Relaxed surfaces of Fe3Co4Ni16B6 (F-43m)

Miller indices refer to the conventional cell with roughly a = 10.4 Å. A slab's termination, or an adsorbate's site, needn't be the most stable one. Unless it was free, the lattice is the bulk crystal's, which may come from another functional.

A (111) slab (12 B, 8 Co, 6 Fe and 32 Ni atoms, net moment 33.7 μB), relaxed in RPBE with the first 41 atoms held:
58
Lattice="7.4576 0 0 -3.7288 6.4585 0 0 0 25.4286" pbc="T T F"
Fe 0 0 5.832
Ni -1.248 2.175 5.915
Ni 1.248 2.175 5.915
Ni -2.47 4.29 5.915
Ni 2.47 4.29 5.915
Ni -1.221 6.452 5.915
Ni 1.221 6.452 5.915
Co 3.729 2.153 6.585
Fe 0 4.306 6.839
B 2.062 1.19 7.492
B 5.396 1.19 7.492
B 3.729 4.078 7.492
Ni 0 1.449 7.895
Ni -2.474 5.734 7.895
Ni 2.474 5.734 7.895
Ni 3.729 0.079 8.144
Ni 1.933 3.19 8.144
Ni 5.525 3.19 8.144
Co 1.965 1.135 9.584
Co 5.492 1.135 9.584
Co 3.729 4.189 9.584
Ni 0 2.853 9.849
Ni -1.258 5.032 9.849
Ni 1.258 5.032 9.849
B 3.729 0.208 10.24
B 2.044 3.125 10.24
B 5.413 3.125 10.24
Fe 0 0 10.387
Ni 3.729 2.153 11.02
Ni 2.471 0.032 11.911
Ni 4.987 0.032 11.911
Ni 1.263 2.124 11.911
Ni 6.195 2.124 11.911
Fe 0 4.306 11.909
Ni 2.521 4.303 11.911
Ni 4.937 4.303 11.911
Co 0 0 12.794
Fe 3.729 2.153 13.431
B 0 1.945 13.578
B -2.044 5.486 13.578
B 2.044 5.486 13.578
Ni -1.282 3.565 13.98
Ni 1.282 3.565 13.98
Ni 0 5.786 13.98
Ni 1.781 1.028 14.225
Ni 5.677 1.028 14.225
Ni 3.729 4.402 14.225
Co 0 2.022 15.647
Co -1.977 5.447 15.647
Co 1.977 5.447 15.647
Ni 3.729 0.708 16.012
Ni 2.477 2.875 16.012
Ni 4.98 2.875 16.012
Fe 0 4.306 16.172
B 1.643 0.948 16.284
B 5.815 0.948 16.284
B 3.729 4.562 16.284
Ni 0 0 17.027

A (111) slab with H added as an adsorbate (12 B, 8 Co, 6 Fe, 1 H and 32 Ni atoms, net moment 34 μB), relaxed in RPBE with the first 41 atoms held:
59
Lattice="7.4576 0 0 -3.7288 6.4585 0 0 0 25.4286" pbc="T T F"
Fe 0 0 5.832
Ni -1.248 2.175 5.915
Ni 1.248 2.175 5.915
Ni -2.47 4.29 5.915
Ni 2.47 4.29 5.915
Ni -1.221 6.452 5.915
Ni 1.221 6.452 5.915
Co 3.729 2.153 6.585
Fe 0 4.306 6.839
B 2.062 1.19 7.492
B 5.396 1.19 7.492
B 3.729 4.078 7.492
Ni 0 1.449 7.895
Ni -2.474 5.734 7.895
Ni 2.474 5.734 7.895
Ni 3.729 0.079 8.144
Ni 1.933 3.19 8.144
Ni 5.525 3.19 8.144
Co 1.965 1.135 9.584
Co 5.492 1.135 9.584
Co 3.729 4.189 9.584
Ni 0 2.853 9.849
Ni -1.258 5.032 9.849
Ni 1.258 5.032 9.849
B 3.729 0.208 10.24
B 2.044 3.125 10.24
B 5.413 3.125 10.24
Fe 0 0 10.387
Ni 3.729 2.153 11.02
Ni 2.471 0.032 11.911
Ni 4.987 0.032 11.911
Ni 1.263 2.124 11.911
Ni 6.195 2.124 11.911
Fe 0 4.306 11.909
Ni 2.521 4.303 11.911
Ni 4.937 4.303 11.911
Co 0 0 12.794
Fe 3.729 2.153 13.431
B 0 1.945 13.578
B -2.044 5.486 13.578
B 2.044 5.486 13.578
Ni -1.29 3.561 13.988
Ni 1.29 3.561 13.988
Ni 0 5.796 13.988
Ni 1.778 1.027 14.22
Ni 5.679 1.027 14.22
Ni 3.729 4.405 14.22
Co 0 2.025 15.636
Co -1.975 5.446 15.636
Co 1.975 5.446 15.636
Ni 3.729 0.695 16.074
Ni 2.466 2.882 16.075
Ni 4.991 2.882 16.074
Fe 0 4.306 16.181
B 1.622 0.936 16.271
B 5.836 0.936 16.271
B 3.729 4.586 16.271
H 3.729 2.153 16.947
Ni 0 0 17.029

A (111) slab with H added as an adsorbate (12 B, 8 Co, 6 Fe, 1 H and 32 Ni atoms, net moment 33.9 μB), relaxed in RPBE with the first 40 atoms held:
59
Lattice="7.4576 0 0 -3.7288 6.4585 0 0 0 25.4286" pbc="T T F"
Ni 0 0 5.916
B 1.641 0.948 6.653
B 5.816 0.948 6.653
B 3.729 4.563 6.653
Fe 0 4.306 6.751
Ni 3.729 0.706 6.931
Ni 2.476 2.876 6.931
Ni 4.981 2.876 6.931
Co 0 2.029 7.284
Co -1.972 5.444 7.284
Co 1.972 5.444 7.284
Ni 1.781 1.028 8.708
Ni 5.676 1.028 8.708
Ni 3.729 4.402 8.708
Ni -1.263 3.576 8.963
Ni 1.263 3.576 8.963
Ni 0 5.764 8.963
B 0 1.945 9.35
B -2.044 5.486 9.35
B 2.044 5.486 9.35
Fe 3.729 2.153 9.497
Co 0 0 10.135
Ni 2.471 0.032 11.018
Ni 4.987 0.032 11.018
Ni 1.263 2.124 11.018
Ni 6.195 2.124 11.018
Fe 0 4.306 11.02
Ni 2.521 4.303 11.018
Ni 4.937 4.303 11.018
Ni 3.729 2.153 11.909
Fe 0 0 12.542
B 3.729 0.208 12.689
B 2.044 3.125 12.689
B 5.413 3.125 12.689
Ni 0 2.853 13.08
Ni -1.258 5.032 13.08
Ni 1.258 5.032 13.08
Co 1.965 1.135 13.344
Co 5.492 1.135 13.344
Co 3.729 4.189 13.344
Ni 3.729 0.089 14.781
Ni 1.931 3.185 14.791
Ni 5.527 3.185 14.791
Ni 0 1.44 15.012
Ni -2.475 5.738 15.032
Ni 2.475 5.738 15.032
B 2.061 1.192 15.439
B 5.396 1.192 15.439
B 3.729 4.08 15.432
Fe 0 4.326 16.07
Co 3.729 2.158 16.353
Ni -1.254 2.179 17.039
Ni 1.254 2.179 17.039
Ni -2.474 4.295 17.009
Ni 2.474 4.295 17.009
Ni -1.21 6.438 17.004
Ni 1.21 6.438 17.004
Fe 0 -0.001 17.108
H 0 1.671 18.057

A (111) slab with H added as an adsorbate (12 B, 8 Co, 6 Fe, 1 H and 32 Ni atoms, net moment 33.4 μB), relaxed in RPBE with the first 40 atoms held:
59
Lattice="7.4576 0 0 -3.7288 6.4585 0 0 0 25.4286" pbc="T T F"
Ni 0 0 5.916
B 1.641 0.948 6.653
B 5.816 0.948 6.653
B 3.729 4.563 6.653
Fe 0 4.306 6.751
Ni 3.729 0.706 6.931
Ni 2.476 2.876 6.931
Ni 4.981 2.876 6.931
Co 0 2.029 7.284
Co -1.972 5.444 7.284
Co 1.972 5.444 7.284
Ni 1.781 1.028 8.708
Ni 5.676 1.028 8.708
Ni 3.729 4.402 8.708
Ni -1.263 3.576 8.963
Ni 1.263 3.576 8.963
Ni 0 5.764 8.963
B 0 1.945 9.35
B -2.044 5.486 9.35
B 2.044 5.486 9.35
Fe 3.729 2.153 9.497
Co 0 0 10.135
Ni 2.471 0.032 11.018
Ni 4.987 0.032 11.018
Ni 1.263 2.124 11.018
Ni 6.195 2.124 11.018
Fe 0 4.306 11.02
Ni 2.521 4.303 11.018
Ni 4.937 4.303 11.018
Ni 3.729 2.153 11.909
Fe 0 0 12.542
B 3.729 0.208 12.689
B 2.044 3.125 12.689
B 5.413 3.125 12.689
Ni 0 2.853 13.08
Ni -1.258 5.032 13.08
Ni 1.258 5.032 13.08
Co 1.965 1.135 13.344
Co 5.492 1.135 13.344
Co 3.729 4.189 13.344
Ni 3.732 0.089 14.786
Ni 1.932 3.19 14.774
Ni 5.518 3.182 14.786
Ni 0.007 1.446 15.036
Ni -2.469 5.731 15.037
Ni 2.48 5.729 15.036
B 2.067 1.191 15.438
B 5.388 1.195 15.445
B 3.731 4.073 15.438
Fe -0.003 4.307 16.067
Co 3.718 2.159 16.349
Ni -1.232 2.165 17.015
Ni 1.254 2.165 17.03
Ni -2.441 4.287 17.013
Ni 2.481 4.291 17.03
Ni -1.204 6.429 17.013
Ni 1.238 6.443 17.015
Fe -3.716 6.451 17.092
H 2.741 2.723 17.699

A (111) slab with OH added as an adsorbate (12 B, 8 Co, 6 Fe, 1 H, 32 Ni and 1 O atoms, net moment 33.9 μB), relaxed in RPBE with the first 40 atoms held:
60
Lattice="7.4576 0 0 -3.7288 6.4585 0 0 0 25.4286" pbc="T T F"
Ni 0 0 5.916
B 1.641 0.948 6.653
B 5.816 0.948 6.653
B 3.729 4.563 6.653
Fe 0 4.306 6.751
Ni 3.729 0.706 6.931
Ni 2.476 2.876 6.931
Ni 4.981 2.876 6.931
Co 0 2.029 7.284
Co -1.972 5.444 7.284
Co 1.972 5.444 7.284
Ni 1.781 1.028 8.708
Ni 5.676 1.028 8.708
Ni 3.729 4.402 8.708
Ni -1.263 3.576 8.963
Ni 1.263 3.576 8.963
Ni 0 5.764 8.963
B 0 1.945 9.35
B -2.044 5.486 9.35
B 2.044 5.486 9.35
Fe 3.729 2.153 9.497
Co 0 0 10.135
Ni 2.471 0.032 11.018
Ni 4.987 0.032 11.018
Ni 1.263 2.124 11.018
Ni 6.195 2.124 11.018
Fe 0 4.306 11.02
Ni 2.521 4.303 11.018
Ni 4.937 4.303 11.018
Ni 3.729 2.153 11.909
Fe 0 0 12.542
B 3.729 0.208 12.689
B 2.044 3.125 12.689
B 5.413 3.125 12.689
Ni 0 2.853 13.08
Ni -1.258 5.032 13.08
Ni 1.258 5.032 13.08
Co 1.965 1.135 13.344
Co 5.492 1.135 13.344
Co 3.729 4.189 13.344
Ni 3.722 0.084 14.772
Ni 1.938 3.187 14.79
Ni 5.518 3.193 14.772
Ni -2.48 5.738 15.023
Ni 0.017 1.459 15.053
Ni 2.473 5.714 15.053
B 5.401 1.188 15.415
B 2.044 1.2 15.454
B 3.712 4.088 15.454
Fe -0.035 4.326 15.967
Co 3.751 2.14 16.272
Ni 4.948 0.014 17.001
Ni 6.19 2.167 17.001
Ni -2.443 4.288 16.991
Ni -1.205 6.431 16.992
Ni 1.22 2.171 17.085
Ni 2.458 4.315 17.085
Fe -3.713 6.45 17.082
O 1.854 3.234 18.571
H 2.61 2.793 18.999

A (111) slab with OH added as an adsorbate (12 B, 8 Co, 6 Fe, 1 H, 32 Ni and 1 O atoms, net moment 34.7 μB), relaxed in RPBE with the first 40 atoms held:
60
Lattice="7.4576 0 0 -3.7288 6.4585 0 0 0 25.4286" pbc="T T F"
Ni 0 0 5.916
B 1.641 0.948 6.653
B 5.816 0.948 6.653
B 3.729 4.563 6.653
Fe 0 4.306 6.751
Ni 3.729 0.706 6.931
Ni 2.476 2.876 6.931
Ni 4.981 2.876 6.931
Co 0 2.029 7.284
Co -1.972 5.444 7.284
Co 1.972 5.444 7.284
Ni 1.781 1.028 8.708
Ni 5.676 1.028 8.708
Ni 3.729 4.402 8.708
Ni -1.263 3.576 8.963
Ni 1.263 3.576 8.963
Ni 0 5.764 8.963
B 0 1.945 9.35
B -2.044 5.486 9.35
B 2.044 5.486 9.35
Fe 3.729 2.153 9.497
Co 0 0 10.135
Ni 2.471 0.032 11.018
Ni 4.987 0.032 11.018
Ni 1.263 2.124 11.018
Ni 6.195 2.124 11.018
Fe 0 4.306 11.02
Ni 2.521 4.303 11.018
Ni 4.937 4.303 11.018
Ni 3.729 2.153 11.909
Fe 0 0 12.542
B 3.729 0.208 12.689
B 2.044 3.125 12.689
B 5.413 3.125 12.689
Ni 0 2.853 13.08
Ni -1.258 5.032 13.08
Ni 1.258 5.032 13.08
Co 1.965 1.135 13.344
Co 5.492 1.135 13.344
Co 3.729 4.189 13.344
Ni 3.729 0.113 14.771
Ni 1.937 3.179 14.795
Ni 5.521 3.179 14.795
Ni 0 1.447 15.034
Ni -2.483 5.749 15.027
Ni 2.483 5.749 15.027
B 2.049 1.199 15.444
B 5.408 1.199 15.444
B 3.729 4.089 15.413
Fe 0 4.353 15.995
Co 3.729 2.164 16.357
Ni -2.483 4.303 16.998
Ni 2.483 4.303 16.998
Ni -1.197 6.423 16.981
Ni 1.197 6.423 16.981
Ni -1.273 2.216 17.059
Ni 1.273 2.216 17.059
Fe 3.729 6.403 17.168
O 0 1.547 18.45
H 0 1.734 19.403

A (111) slab with OH added as an adsorbate (12 B, 8 Co, 6 Fe, 1 H, 32 Ni and 1 O atoms, net moment 34.4 μB), relaxed in RPBE with the first 40 atoms held:
60
Lattice="7.4576 0 0 -3.7288 6.4585 0 0 0 25.4286" pbc="T T F"
Ni 0 0 5.916
B 1.641 0.948 6.653
B 5.816 0.948 6.653
B 3.729 4.563 6.653
Fe 0 4.306 6.751
Ni 3.729 0.706 6.931
Ni 2.476 2.876 6.931
Ni 4.981 2.876 6.931
Co 0 2.029 7.284
Co -1.972 5.444 7.284
Co 1.972 5.444 7.284
Ni 1.781 1.028 8.708
Ni 5.676 1.028 8.708
Ni 3.729 4.402 8.708
Ni -1.263 3.576 8.963
Ni 1.263 3.576 8.963
Ni 0 5.764 8.963
B 0 1.945 9.35
B -2.044 5.486 9.35
B 2.044 5.486 9.35
Fe 3.729 2.153 9.497
Co 0 0 10.135
Ni 2.471 0.032 11.018
Ni 4.987 0.032 11.018
Ni 1.263 2.124 11.018
Ni 6.195 2.124 11.018
Fe 0 4.306 11.02
Ni 2.521 4.303 11.018
Ni 4.937 4.303 11.018
Ni 3.729 2.153 11.909
Fe 0 0 12.542
B 3.729 0.208 12.689
B 2.044 3.125 12.689
B 5.413 3.125 12.689
Ni 0 2.853 13.08
Ni -1.258 5.032 13.08
Ni 1.258 5.032 13.08
Co 1.965 1.135 13.344
Co 5.492 1.135 13.344
Co 3.729 4.189 13.344
Ni 3.722 0.073 14.802
Ni 1.925 3.187 14.802
Ni 5.541 3.199 14.77
Ni 0.02 1.447 15.043
Ni -2.466 5.753 15.043
Ni 2.502 5.75 15.023
B 2.07 1.195 15.438
B 5.407 1.188 15.411
B 3.732 4.089 15.411
Fe 0.005 4.309 16.097
Co 3.758 2.17 16.311
Ni 4.976 0 16.997
Ni 6.191 2.189 16.985
Ni 2.488 4.309 16.997
Ni 4.991 4.268 16.985
Ni 1.263 2.22 17.054
Ni -1.175 6.443 17.053
Fe 3.692 6.438 17.186
O 1.301 0.751 18.481
H 1.38 0.8 19.447
